Relaxed surfaces of Pd16Se3 (C222)

Miller indices refer to the conventional cell with roughly a = 16.8 Å, b = 5.6 Å, c = 13.8 Å. A slab's termination, or an adsorbate's site, needn't be the most stable one. Unless it was free, the lattice is the bulk crystal's, which may come from another functional.

A (001) slab (32 Pd and 6 Se atoms, net moment 5 μB), relaxed in r2SCAN with the first 18 atoms held:
38
Lattice="5.6126 0 0 2.8063 8.418 0 0 0 26.5028" pbc="T T F"
Pd 4.209 1.416 12.036
Pd 1.403 4.209 11.995
Pd 4.209 4.209 12.049
Pd 4.21 7.002 12.036
Pd 1.417 1.418 12.075
Pd 7.002 7 12.075
Pd 0 0 13.962
Pd 2.806 0 13.962
Pd 2.806 2.822 13.962
Pd 5.613 2.817 13.962
Pd 2.806 5.601 13.962
Pd 5.613 5.596 13.962
Pd 4.196 1.418 15.849
Pd 4.223 7 15.849
Pd 1.404 1.416 15.888
Pd 1.403 4.209 15.875
Pd 4.209 4.209 15.929
Pd 7.015 7.002 15.888
Pd 3.297 3.25 7.367
Pd 5.122 5.168 7.367
Se 1.403 4.209 8.467
Se 4.248 1.393 8.576
Se 4.171 7.025 8.576
Pd 2.806 0 10.042
Pd 5.619 2.824 10.047
Pd 2.8 5.594 10.047
Pd 0 0 10.125
Pd 2.802 2.772 10.109
Pd 5.617 5.646 10.109
Pd 0 0 17.808
Pd 2.806 0 17.819
Pd 2.802 2.806 17.847
Pd 5.609 2.801 17.845
Pd 2.81 5.617 17.845
Pd 5.617 5.612 17.847
Se 1.4 1.388 19.267
Se 4.209 4.209 19.283
Se 7.019 7.03 19.267

A (310) slab (96 Pd and 18 Se atoms, net moment 10.7 μB), relaxed in r2SCAN with the first 38 atoms held:
114
Lattice="11.9055 0 0 0 13.6446 0 0 0 24.3713" pbc="T T F"
Se 0.001 12.182 11.108
Pd 1.967 2.913 11.22
Pd 5.972 2.913 11.185
Pd 9.922 2.932 11.203
Pd 0.002 4.935 11.223
Pd 3.97 4.909 11.203
Pd 7.937 4.935 11.183
Pd 1.993 6.822 11.211
Pd 5.946 6.822 11.195
Pd 9.922 6.822 11.203
Pd 0.01 8.748 11.213
Pd 7.929 8.748 11.193
Pd 3.97 8.789 11.203
Pd 2.003 10.731 11.185
Pd 5.936 10.731 11.221
Pd 9.922 10.712 11.203
Se 3.97 12.223 11.203
Se 7.938 12.182 11.297
Pd 11.831 0 13.112
Se 1.985 1.422 13.187
Se 6.048 1.463 13.187
Se 9.828 1.463 13.187
Pd 4.006 2.915 13.173
Pd 11.87 2.915 13.201
Pd 7.938 3.041 13.187
Pd 1.985 4.855 13.187
Pd 5.944 4.896 13.178
Pd 9.932 4.896 13.196
Pd 0.012 6.822 13.198
Pd 3.958 6.822 13.176
Pd 7.938 6.822 13.187
Pd 1.985 8.735 13.187
Pd 5.934 8.709 13.186
Pd 9.942 8.709 13.188
Pd 7.938 10.603 13.187
Pd 0.015 10.729 13.15
Pd 3.956 10.729 13.224
Pd 4.045 0 13.263
Se 11.9 10.48 5.879
Se 3.929 11.931 7.021
Se 7.979 11.956 7.123
Pd 1.959 10.556 7.248
Pd 5.96 10.591 7.216
Pd 5.949 3.079 7.314
Pd 1.992 3.203 7.262
Pd 9.919 3.205 7.252
Pd 0.002 5.047 7.298
Pd 2.041 6.789 7.287
Pd 5.953 6.841 7.303
Pd 9.864 6.8 7.281
Pd 0 8.566 7.274
Pd 3.988 8.696 7.317
Pd 7.919 8.724 7.349
Pd 9.942 10.56 7.263
Pd 4.016 4.981 7.353
Pd 7.889 4.985 7.352
Pd 3.885 13.592 8.918
Se 5.948 1.405 9.1
Se 1.935 1.539 9.061
Se 9.976 1.546 9.051
Pd 8.024 13.592 9.052
Pd 3.955 2.888 9.217
Pd 7.953 2.888 9.198
Pd 0.001 3.036 9.181
Pd 0.004 10.667 9.17
Pd 3.96 10.735 9.186
Pd 2.001 4.929 9.319
Pd 5.949 4.895 9.313
Pd 9.911 4.936 9.306
Pd 0.006 6.842 9.278
Pd 3.981 6.852 9.286
Pd 7.921 6.855 9.277
Pd 1.988 8.714 9.255
Pd 9.929 8.714 9.261
Pd 5.942 8.762 9.261
Pd 7.939 10.74 9.254
Pd 1.967 2.873 15.14
Pd 3.971 4.87 15.111
Pd 2 6.756 15.114
Pd 5.933 6.761 15.126
Pd 9.931 6.837 15.09
Pd 0.029 8.739 15.073
Pd 3.958 8.728 15.088
Pd 7.916 8.7 15.099
Pd 9.891 2.83 15.175
Pd 6.011 2.881 15.171
Pd 8.016 4.938 15.204
Pd 11.833 4.908 15.171
Pd 5.958 10.725 15.203
Pd 9.918 10.706 15.221
Pd 1.975 10.754 15.216
Se 3.977 12.165 15.33
Se 11.888 12.186 15.356
Se 7.938 12.146 15.466
Pd 0.066 0.971 15.929
Pd 7.847 0.911 16.082
Pd 3.965 2.953 17.03
Pd 1.925 4.827 17.071
Pd 6.001 4.841 17.094
Pd 3.958 6.72 17.086
Pd 0.199 6.896 17.13
Pd 9.93 8.54 17.121
Pd 2.081 8.654 17.059
Pd 5.829 8.657 17.069
Pd 0.007 10.401 17.129
Pd 3.96 10.519 17.15
Pd 7.719 6.913 17.174
Pd 7.923 10.378 17.157
Se 9.936 1.418 17.336
Pd 11.377 3.424 17.426
Pd 9.909 5.613 17.391
Pd 8.459 3.407 17.45
Se 1.662 2.343 17.584
Se 6.256 2.369 17.617

A (311) slab (96 Pd and 18 Se atoms, net moment 10.1 μB), relaxed in r2SCAN with the first 44 atoms held:
114
Lattice="11.9055 0 0 3.9689 14.21 0 0 0 26.0415" pbc="T T F"
Pd 5.935 3.347 10.984
Pd 1.984 3.37 10.973
Pd 9.94 3.356 10.951
Pd 3.969 11.29 11.21
Pd 7.951 11.421 11.21
Pd 11.892 11.4 11.28
Pd 7.937 5.268 11.525
Pd 11.905 5.298 11.513
Pd 3.97 5.287 11.551
Pd 3.893 0.021 11.987
Pd 1.984 7.105 12.059
Pd 5.961 7.103 12.066
Pd 9.914 7.107 12.052
Pd 11.982 14.189 12.132
Se 1.89 1.405 12.468
Se 5.953 1.365 12.456
Se 10.016 1.405 12.468
Pd 3.978 8.952 12.606
Pd 7.937 8.994 12.608
Pd 11.897 8.957 12.588
Pd 3.932 2.795 12.886
Pd 7.974 2.803 12.86
Pd 11.905 2.92 12.908
Pd 13.89 10.84 13.145
Pd 5.97 10.864 13.133
Pd 9.904 10.853 13.168
Pd 1.994 4.699 13.435
Pd 5.953 4.662 13.415
Pd 9.911 4.704 13.418
Se 3.969 12.277 13.465
Se 11.906 12.225 13.646
Se 7.937 12.291 13.567
Pd 3.98 6.548 13.975
Pd 7.926 6.554 13.954
Pd 11.905 6.551 13.964
Pd 5.953 8.388 14.499
Pd 9.901 8.363 14.491
Pd 13.91 8.363 14.492
Pd 1.966 2.238 14.795
Pd 5.971 2.248 14.761
Pd 9.921 2.262 14.783
Pd 11.905 10.181 15.02
Pd 3.982 10.313 15.02
Pd 7.923 10.292 15.091
Pd 5.917 4.828 7.217
Pd 9.95 4.786 7.214
Pd 1.99 4.742 7.258
Pd 3.945 6.515 7.817
Pd 7.948 6.53 7.776
Pd 11.916 6.474 7.828
Pd 5.954 8.223 8.286
Pd 9.94 8.227 8.291
Pd 13.867 8.226 8.29
Se 9.86 2.647 8.481
Se 5.996 2.704 8.494
Se 1.995 2.674 8.565
Pd 3.956 9.987 8.833
Pd 7.955 10.009 8.85
Pd 11.897 10.03 8.893
Pd 11.888 3.947 9.024
Pd 3.987 4.004 9.032
Pd 7.934 4.115 8.968
Pd 5.951 11.825 9.288
Pd 13.887 11.845 9.32
Pd 9.924 11.876 9.308
Se 3.978 13.212 9.611
Se 7.913 13.253 9.572
Se 11.915 13.269 9.604
Pd 1.987 5.823 9.71
Pd 5.943 5.838 9.708
Pd 9.928 5.832 9.692
Pd 7.928 1.529 9.842
Pd 3.967 7.684 10.219
Pd 7.941 7.679 10.21
Pd 11.902 7.685 10.211
Pd 11.933 1.28 10.558
Pd 5.974 9.484 10.709
Pd 9.912 9.507 10.725
Pd 13.877 9.485 10.72
Pd 3.956 4.136 15.298
Pd 7.937 4.157 15.285
Pd 11.918 4.163 15.327
Pd 1.995 5.98 15.82
Pd 5.947 5.957 15.8
Pd 9.915 5.965 15.811
Pd 3.846 13.116 15.917
Pd 8.037 13.092 16.037
Se 1.973 0.295 16.306
Pd 3.991 7.84 16.313
Pd 7.917 7.801 16.318
Pd 11.902 7.792 16.326
Se 5.987 0.479 16.474
Se 9.896 0.496 16.497
Pd 3.941 1.738 16.708
Pd 11.932 1.76 16.749
Pd 7.938 1.902 16.814
Pd 9.898 9.617 17.003
Pd 13.91 9.637 16.989
Pd 5.954 9.695 17.022
Pd 5.906 3.627 17.138
Pd 1.995 3.655 17.164
Pd 9.958 3.654 17.163
Se 3.955 11.047 17.425
Se 11.901 10.876 17.464
Se 7.953 11.012 17.52
Pd 3.979 5.434 17.724
Pd 7.912 5.387 17.72
Pd 11.92 5.437 17.752
Pd 5.948 7.148 18.202
Pd 9.892 7.118 18.217
Pd 2.017 7.154 18.221
Pd 7.923 8.847 18.779
Pd 11.902 8.832 18.78
Pd 3.984 8.899 18.762

A (001) slab (64 Pd and 12 Se atoms, net moment 9.8 μB), relaxed in r2SCAN:
76
Lattice="5.6126 0 0 0 16.836 0 0 0 27.9246" pbc="T T F"
Pd 0.482 11.676 7.366
Pd 2.324 13.578 7.366
Se 4.209 12.627 8.48
Se 1.403 4.209 8.649
Se 1.468 9.837 8.567
Se 1.338 15.417 8.567
Se 4.177 1.396 8.652
Se 4.242 7.022 8.652
Pd 2.789 2.804 10.089
Pd 5.597 2.798 10.077
Pd 0.017 5.614 10.089
Pd 2.821 5.62 10.077
Pd 0.064 8.423 10.057
Pd 2.866 8.435 10.091
Pd 0.018 11.193 10.125
Pd 2.831 11.25 10.064
Pd 5.588 14.004 10.064
Pd 2.789 14.061 10.125
Pd 2.743 16.831 10.057
Pd 5.553 16.819 10.091
Pd 4.166 1.401 12.01
Pd 1.403 4.209 12.002
Pd 4.253 7.017 12.01
Pd 1.456 9.817 12.027
Pd 4.209 12.627 12.021
Pd 1.35 15.437 12.027
Pd 1.366 1.398 12.061
Pd 4.209 4.209 12.055
Pd 1.44 7.019 12.061
Pd 4.251 9.822 12.08
Pd 1.403 12.627 12.083
Pd 4.168 15.432 12.08
Pd 5.59 2.805 13.948
Pd 2.829 5.613 13.948
Pd 2.758 0 13.962
Pd 5.567 0 13.962
Pd 2.785 2.809 13.954
Pd 0.022 5.609 13.954
Pd 0.048 8.418 13.962
Pd 2.852 8.418 13.962
Pd 0.022 11.227 13.97
Pd 2.829 11.223 13.977
Pd 2.785 14.027 13.97
Pd 5.59 14.031 13.977
Pd 4.168 1.404 15.845
Pd 1.403 4.209 15.842
Pd 4.251 7.014 15.845
Pd 1.35 1.399 15.897
Pd 4.209 4.209 15.903
Pd 1.456 7.019 15.897
Pd 1.44 9.816 15.864
Pd 4.253 9.819 15.915
Pd 1.403 12.627 15.923
Pd 4.209 12.627 15.869
Pd 1.366 15.437 15.864
Pd 4.166 15.435 15.915
Pd 5.553 0.017 17.834
Pd 2.789 2.775 17.8
Pd 0.018 5.643 17.8
Pd 2.866 8.401 17.834
Pd 0.017 11.222 17.836
Pd 2.821 11.216 17.848
Pd 2.789 14.032 17.836
Pd 5.597 14.038 17.848
Pd 2.743 0.005 17.868
Pd 5.588 2.832 17.861
Pd 2.831 5.586 17.861
Pd 0.064 8.413 17.868
Se 4.242 9.814 19.272
Se 1.403 12.627 19.275
Se 4.177 15.44 19.272
Se 1.338 1.419 19.357
Se 4.209 4.209 19.444
Se 1.468 6.999 19.357
Pd 2.324 3.258 20.559
Pd 0.482 5.16 20.559

A (112) slab (96 Pd and 18 Se atoms, net moment 14.1 μB), relaxed in r2SCAN with the first 48 atoms held:
114
Lattice="8.8734 0 0 3.5501 17.3083 0 0 0 28.1409" pbc="T T F"
Pd 11.524 14.544 11.414
Pd 3.55 11.93 11.632
Se 3.465 4.949 11.866
Pd 4.447 9.34 11.884
Pd 4.438 16.635 11.927
Pd 5.298 6.648 12.049
Se 2.62 1.083 12.064
Pd 5.343 13.969 12.087
Pd 6.222 11.382 12.334
Pd 7.099 8.742 12.521
Pd 7.095 16.126 12.606
Pd 7.995 6.133 12.706
Pd 7.987 13.481 12.842
Pd 8.859 10.841 13.027
Pd 7.2 2.163 13.058
Se 8.958 3.909 13.198
Pd 9.752 8.269 13.256
Pd 9.754 15.543 13.357
Pd 1.775 5.674 13.503
Pd 10.631 12.867 13.499
Se 11.579 17.195 13.597
Pd 2.663 10.292 13.731
Pd 3.563 7.68 13.948
Pd 3.55 14.911 13.958
Pd 4.429 5.012 14.143
Pd 4.45 12.354 14.22
Pd 3.448 1.113 14.404
Pd 5.34 9.743 14.434
Se 5.324 2.759 14.606
Pd 6.212 7.146 14.653
Pd 6.22 14.481 14.718
Pd 7.126 4.5 14.802
Pd 7.099 11.8 14.908
Se 7.987 16.187 14.955
Pd 7.976 9.202 15.127
Pd 8.861 6.592 15.341
Pd 0.888 3.95 15.535
Pd 8.878 13.894 15.466
Pd 9.749 11.268 15.612
Pd 1.775 8.654 15.83
Se 1.69 1.673 16.063
Pd 2.672 6.064 16.081
Pd 11.536 13.359 16.124
Pd 3.523 3.372 16.247
Pd 3.568 10.693 16.285
Se 4.395 15.115 16.262
Pd 4.447 8.106 16.532
Pd 5.324 5.466 16.718
Pd 4.531 10.868 7.303
Se 5.372 8.636 7.574
Pd 6.365 12.745 7.802
Pd 7.176 10.15 7.925
Pd 8.052 14.72 8.264
Pd 8.92 12.118 8.43
Pd 9.749 9.562 8.589
Pd 9.854 16.694 8.784
Pd 10.692 14.15 8.853
Se 1.77 7.343 8.963
Pd 2.631 11.604 9.023
Se 0.926 3.065 9.182
Pd 3.556 8.984 9.199
Pd 8.081 1.403 9.278
Pd 3.587 16.12 9.35
Pd 4.437 13.573 9.45
Pd 1.809 0.894 9.73
Pd 6.189 8.309 9.901
Pd 5.328 10.988 9.851
Pd 6.186 15.616 9.989
Pd 7.122 13.027 10.313
Pd 4.384 0.358 10.427
Se 7.074 6.024 10.381
Se 6.13 2.019 10.5
Pd 8 10.415 10.5
Pd 8.855 7.75 10.595
Pd 8.873 15.058 10.77
Pd 9.839 4.817 10.883
Pd 9.781 12.466 10.966
Pd 10.668 9.853 11.173
Pd 2.652 7.24 11.286
Pd 10.601 17.174 11.327
Pd 5.942 4.107 11.692
Pd 6.256 2.854 16.842
Pd 5.251 12.74 16.833
Pd 6.208 10.186 16.995
Pd 7.069 7.564 17.193
Pd 7.973 4.987 17.392
Pd 8.977 16.234 17.425
Se 7.167 0.692 17.615
Pd 8.01 12.287 17.551
Pd 6.551 14.987 17.621
Pd 8.86 9.603 17.66
Pd 8.885 2.411 17.785
Se 9.84 13.917 17.792
Pd 9.744 7 17.857
Pd 1.789 4.423 18.18
Pd 2.62 1.788 18.333
Pd 2.671 9.022 18.316
Pd 10.692 11.652 18.257
Pd 3.551 6.453 18.715
Pd 4.383 3.91 18.801
Pd 5.245 1.325 18.899
Pd 4.45 11.045 18.993
Se 7.05 16.949 19.016
Pd 5.361 8.44 19.135
Se 6.195 12.775 19.138
Pd 6.15 5.892 19.301
Pd 6.965 3.357 19.405
Pd 7.118 10.515 19.56
Pd 7.932 7.923 19.728
Pd 8.779 5.314 19.899
Pd 9.686 9.87 20.238
Pd 1.614 7.273 20.365
Se 2.625 11.37 20.605
Pd 3.46 9.139 20.865

A (201) slab (64 Pd and 12 Se atoms, net moment 9.7 μB), relaxed in r2SCAN:
76
Lattice="5.6126 0 0 2.8063 16.0324 0 0 0 27.8704" pbc="T T F"
Se 4.187 9.408 6.925
Pd 5.651 11.193 7.622
Pd 2.906 11.094 8.016
Pd 7.048 13.449 8.08
Pd 4.217 13.501 8.055
Pd 2.831 15.773 8.159
Pd 5.617 15.766 8.165
Pd 1.423 2.022 8.284
Pd 4.231 2.031 8.315
Pd 2.856 4.323 8.305
Pd 5.615 4.333 8.302
Se 1.421 6.291 8.39
Pd 5.566 8.354 8.673
Se 6.837 10.422 9.6
Pd 5.6 12.471 10.241
Pd 2.75 12.563 10.327
Pd 4.205 14.928 10.422
Pd 7.017 14.965 10.381
Pd 2.807 1.263 10.536
Pd 5.621 1.267 10.534
Pd 2.808 6.063 10.493
Pd 5.654 6.068 10.506
Pd 1.417 3.648 10.611
Pd 4.221 3.625 10.586
Se 4.214 8.036 10.781
Pd 2.947 10.067 11.44
Se 4.241 12.064 12.256
Pd 5.611 14.101 12.577
Pd 1.384 0.46 12.742
Pd 2.808 14.056 12.662
Pd 4.196 0.422 12.761
Pd 2.8 2.823 12.816
Pd 5.606 2.824 12.814
Pd 1.39 5.214 12.847
Pd 4.197 5.251 12.789
Pd 2.749 7.639 12.844
Pd 5.558 7.662 12.846
Se 6.943 9.647 13.304
Se 6.943 13.578 14.567
Pd 4.196 1.978 15.023
Pd 2.749 15.586 15.027
Pd 5.558 15.563 15.025
Pd 1.391 1.941 15.082
Pd 2.799 4.369 15.057
Pd 5.606 4.369 15.054
Pd 4.191 6.732 15.128
Pd 1.39 6.771 15.11
Pd 2.808 9.169 15.208
Pd 5.611 9.124 15.294
Se 4.241 11.161 15.614
Pd 2.947 13.157 16.431
Se 4.214 15.188 17.09
Pd 4.223 3.545 17.259
Pd 1.415 3.567 17.285
Pd 2.814 5.925 17.336
Pd 5.613 5.929 17.334
Pd 2.848 1.125 17.365
Pd 5.615 1.129 17.377
Pd 4.205 8.296 17.448
Pd 7.017 8.26 17.489
Pd 2.75 10.662 17.544
Pd 5.6 10.754 17.63
Se 6.837 12.802 18.271
Pd 5.566 14.871 19.198
Se 4.227 0.901 19.481
Pd 2.809 2.86 19.569
Pd 5.662 2.87 19.565
Pd 1.424 5.162 19.555
Pd 4.23 5.17 19.587
Pd 2.831 7.452 19.711
Pd 5.617 7.459 19.705
Pd 4.217 9.724 19.816
Pd 7.048 9.776 19.79
Pd 2.906 12.13 19.854
Pd 5.651 12.032 20.249
Se 4.187 13.817 20.945

A (201) slab (96 Pd and 18 Se atoms, net moment 15 μB), relaxed in r2SCAN:
114
Lattice="5.6126 0 0 2.8063 16.0324 0 0 0 35.0346" pbc="T T F"
Se 4.179 9.362 6.965
Pd 5.624 11.174 7.62
Pd 2.858 11.094 7.928
Pd 7.023 13.449 8.029
Pd 4.193 13.503 7.998
Pd 2.813 15.79 8.1
Pd 5.601 15.783 8.108
Pd 1.413 2.048 8.265
Pd 4.22 2.058 8.299
Pd 2.851 4.354 8.364
Pd 5.611 4.364 8.36
Se 1.421 6.318 8.497
Pd 5.526 8.354 8.765
Se 6.855 10.425 9.599
Pd 5.579 12.461 10.185
Pd 2.738 12.513 10.266
Pd 4.186 14.918 10.347
Pd 7.009 14.96 10.31
Pd 2.802 1.266 10.495
Pd 5.613 1.274 10.492
Pd 1.421 3.649 10.649
Pd 4.223 3.632 10.622
Pd 2.821 6.073 10.594
Pd 5.662 6.068 10.605
Se 4.231 8.046 10.919
Pd 2.857 10.032 11.527
Se 4.233 12.016 12.201
Pd 5.596 14.076 12.482
Pd 2.797 14.017 12.57
Pd 1.382 0.439 12.666
Pd 4.197 0.4 12.693
Pd 2.81 2.796 12.826
Pd 5.614 2.8 12.827
Pd 1.405 5.176 12.928
Pd 4.211 5.21 12.886
Pd 2.782 7.594 12.985
Pd 5.58 7.605 12.979
Se 6.968 9.583 13.467
Se 6.92 13.514 14.454
Pd 2.752 15.536 14.909
Pd 5.582 15.536 14.908
Pd 4.211 1.941 15.014
Pd 1.404 1.894 15.054
Pd 2.814 4.294 15.142
Pd 5.617 4.298 15.147
Pd 4.208 6.63 15.271
Pd 1.417 6.66 15.258
Pd 5.635 8.967 15.448
Pd 2.825 9.055 15.383
Se 4.298 11.005 15.719
Pd 2.964 13.013 16.234
Se 4.215 15.069 16.891
Pd 2.845 1.044 17.298
Pd 5.636 1.039 17.282
Pd 4.218 3.438 17.383
Pd 1.428 3.47 17.358
Pd 2.821 5.806 17.517
Pd 5.624 5.806 17.517
Pd 1.428 8.142 17.677
Pd 4.218 8.175 17.651
Pd 2.845 10.568 17.737
Pd 5.636 10.574 17.753
Se 7.021 12.575 18.144
Pd 5.77 14.631 18.8
Se 4.298 0.608 19.316
Pd 5.635 2.646 19.587
Pd 2.825 2.558 19.652
Pd 1.417 4.952 19.777
Pd 4.208 4.983 19.764
Pd 2.814 7.319 19.892
Pd 5.617 7.315 19.888
Pd 4.211 9.671 20.021
Pd 7.016 9.719 19.98
Pd 2.775 12.108 20.126
Pd 5.558 12.109 20.125
Se 4.114 14.131 20.581
Se 1.355 2.03 21.567
Pd 2.782 4.018 22.05
Pd 5.58 4.008 22.056
Pd 1.405 6.436 22.107
Pd 4.211 6.402 22.148
Pd 2.81 8.816 22.209
Pd 5.614 8.813 22.208
Pd 4.197 11.213 22.342
Pd 6.995 11.173 22.369
Pd 5.603 13.628 22.465
Pd 2.79 13.569 22.552
Se 7.039 15.628 22.833
Pd 2.857 1.58 23.508
Se 4.231 3.566 24.116
Pd 2.821 5.54 24.441
Pd 5.662 5.544 24.43
Pd 1.421 7.964 24.386
Pd 4.223 7.981 24.413
Pd 2.802 10.346 24.54
Pd 5.613 10.338 24.543
Pd 4.203 12.685 24.725
Pd 6.992 12.727 24.687
Pd 5.545 15.132 24.768
Pd 2.773 15.184 24.85
Se 1.243 1.187 25.436
Pd 5.526 3.258 26.27
Se 1.421 5.294 26.538
Pd 5.611 7.248 26.674
Pd 2.851 7.258 26.671
Pd 4.22 9.555 26.736
Pd 7.025 9.564 26.769
Pd 2.794 11.862 26.927
Pd 5.619 11.855 26.934
Pd 7 14.142 27.037
Pd 4.217 14.195 27.005
Pd 2.858 0.519 27.107
Pd 5.624 0.438 27.415
Se 4.179 2.25 28.07

A (312) slab (96 Pd and 18 Se atoms, net moment 10.7 μB), relaxed in r2SCAN with the first 55 atoms held:
114
Lattice="11.9055 0 0 -3.9676 15.7851 0 0 0 26.8329" pbc="T T F"
Pd -1.983 14.248 11.077
Pd 2.003 14.274 11.071
Pd 5.936 14.256 11.102
Se 9.922 3.224 11.551
Se 2.079 3.26 11.571
Se 5.859 3.26 11.571
Pd 0.001 7.237 11.589
Pd 7.939 7.249 11.619
Pd 3.968 7.269 11.585
Se 0.001 15.566 11.734
Pd -1.964 11.519 11.785
Pd 1.985 11.541 11.798
Pd 5.934 11.52 11.784
Se 3.97 15.554 11.836
Se 7.938 15.471 11.897
Pd 0.037 4.522 12.29
Pd 7.901 4.508 12.314
Pd 3.969 4.624 12.365
Pd 1.977 8.894 12.544
Pd -1.976 8.886 12.558
Pd 5.953 8.89 12.551
Pd 7.938 13.156 12.737
Pd 3.956 13.247 12.832
Pd 0.015 13.284 12.769
Pd 1.975 6.232 13.29
Pd 5.963 6.223 13.305
Pd 9.922 6.192 13.277
Pd 0.001 10.59 13.54
Pd 3.96 10.56 13.511
Pd 7.946 10.55 13.528
Pd 1.984 3.532 14.025
Pd 5.935 3.507 14.031
Pd 9.94 3.525 14.001
Pd 3.893 0.038 14.201
Pd -0.011 7.898 14.256
Pd 3.969 7.893 14.266
Pd 7.949 7.887 14.276
Pd 4.045 15.747 14.332
Pd -1.966 12.278 14.501
Pd 1.967 12.26 14.532
Pd 5.953 12.253 14.507
Se 5.953 1.229 14.981
Se 1.89 1.265 15.002
Se 10.016 1.265 15.002
Pd 7.937 5.241 15.02
Pd -0.001 5.274 15.015
Pd 3.97 5.254 15.05
Pd -1.984 9.546 15.228
Pd 1.965 9.524 15.214
Pd 5.973 9.523 15.216
Se 7.938 13.57 15.164
Se 3.969 13.475 15.327
Se 0.001 13.558 15.266
Pd 3.932 2.513 15.744
Pd 7.974 2.527 15.72
Pd 5.967 7.821 7.303
Pd 2.003 7.868 7.285
Pd 9.888 7.896 7.289
Se 9.989 5.514 8.029
Se 1.943 5.43 8.051
Se 5.919 5.478 8.083
Pd 0.007 9.425 8.235
Pd 3.98 9.372 8.257
Pd 7.921 9.39 8.278
Pd 3.948 6.683 8.823
Pd 7.955 6.656 8.81
Pd 0.002 6.802 8.796
Pd -1.985 10.934 9.144
Pd 1.999 10.943 9.145
Pd 5.94 10.941 9.141
Pd -0.009 4.15 9.332
Pd 4.012 3.996 9.666
Pd 1.987 8.289 9.941
Pd -1.997 8.262 9.958
Pd 5.963 8.266 9.951
Pd 7.93 12.54 10.137
Pd 0.013 12.543 10.156
Pd 3.965 12.548 10.177
Pd 9.857 5.531 10.567
Pd 1.977 5.602 10.586
Pd 6.034 5.59 10.579
Pd 0.001 9.918 10.883
Pd 3.968 9.921 10.88
Pd 7.938 9.925 10.893
Pd 0.057 1.96 11.009
Pd 7.874 2.029 11.013
Pd 0.002 2.625 15.791
Pd 1.98 6.871 15.923
Pd 5.964 6.868 15.93
Pd 9.916 6.873 15.915
Pd -0.001 11.244 16.284
Pd 3.966 11.187 16.271
Pd 7.943 11.297 16.25
Pd 5.959 4.245 16.645
Pd 9.908 4.267 16.643
Pd 1.992 4.278 16.669
Pd -0.009 8.509 16.859
Pd 3.971 8.499 16.858
Pd 7.945 8.545 16.862
Pd -0.018 5.828 17.667
Pd 3.988 5.839 17.682
Pd 7.939 5.845 17.663
Pd -1.983 10.114 17.961
Pd 1.979 10.069 17.964
Pd 5.958 10.093 17.958
Pd 1.974 7.361 18.54
Pd 5.977 7.39 18.545
Pd 9.91 7.391 18.533
Se 7.933 11.249 18.742
Se 0.01 11.197 18.794
Se 3.964 11.182 18.785
Pd -0.009 8.881 19.519
Pd 3.97 8.869 19.512
Pd 7.946 8.937 19.519

A (100) slab (64 Pd and 12 Se atoms, net moment 8.8 μB), relaxed in r2SCAN:
76
Lattice="5.6126 0 0 0 13.6446 0 0 0 31.116" pbc="T T F"
Se 1.442 2.902 6.541
Pd 1.426 5.135 7.284
Pd 4.214 5.064 7.336
Pd 0.015 3.016 8.489
Pd 2.795 2.965 8.54
Pd 0.012 6.937 8.625
Pd 2.846 6.951 8.618
Pd 0.036 10.474 8.573
Pd 2.873 10.47 8.577
Se 1.46 12.067 9.717
Se 4.274 1.449 9.812
Pd 1.293 0.85 9.972
Pd 4.212 4.935 10.029
Pd 1.431 4.998 10.025
Pd 4.254 8.728 10.048
Pd 1.454 8.708 10.078
Pd 2.826 2.901 11.315
Pd 5.593 2.996 11.303
Pd 0.098 10.721 11.342
Pd 0.032 6.843 11.45
Pd 2.849 6.846 11.45
Pd 2.871 10.769 11.356
Se 1.345 1.351 12.554
Se 4.33 12.223 12.68
Pd 1.427 4.854 12.787
Pd 4.224 4.894 12.78
Pd 1.469 8.763 12.838
Pd 4.275 8.818 12.816
Pd 2.823 0.004 14.037
Pd 0.027 2.854 14.11
Pd 2.799 2.852 14.108
Pd 0.044 6.828 14.19
Pd 2.852 6.83 14.196
Pd 0.073 10.787 14.175
Pd 2.895 10.784 14.166
Se 4.261 1.402 15.52
Pd 4.254 4.817 15.528
Pd 1.449 4.871 15.535
Pd 1.448 8.827 15.588
Pd 4.255 8.774 15.581
Se 1.454 12.243 15.596
Pd 0.089 2.861 16.95
Pd 2.88 2.858 16.941
Pd 0.046 6.814 16.92
Pd 2.851 6.816 16.926
Pd 2.834 10.79 17.006
Pd 5.605 10.793 17.008
Pd 0.016 13.64 17.079
Pd 1.469 4.827 18.3
Pd 4.275 4.881 18.278
Pd 1.417 8.751 18.336
Pd 4.233 8.791 18.329
Se 1.524 1.422 18.436
Se 4.152 12.294 18.562
Pd 0.043 6.799 19.666
Pd 2.838 6.802 19.666
Pd 0.064 2.876 19.76
Pd 2.905 2.924 19.774
Pd 2.787 10.649 19.813
Pd 0.02 10.744 19.801
Pd 4.26 4.936 21.038
Pd 1.448 4.917 21.068
Pd 4.237 8.646 21.091
Pd 1.406 8.71 21.087
Pd 4.099 12.794 21.144
Se 1.468 12.195 21.304
Se 4.266 1.577 21.399
Pd 0.067 3.175 22.539
Pd 2.842 3.171 22.543
Pd 0.04 6.693 22.498
Pd 2.818 6.707 22.491
Pd 2.821 10.629 22.627
Pd 5.601 10.68 22.576
Pd 4.232 8.51 23.832
Pd 1.408 8.58 23.78
Se 4.248 10.743 24.575
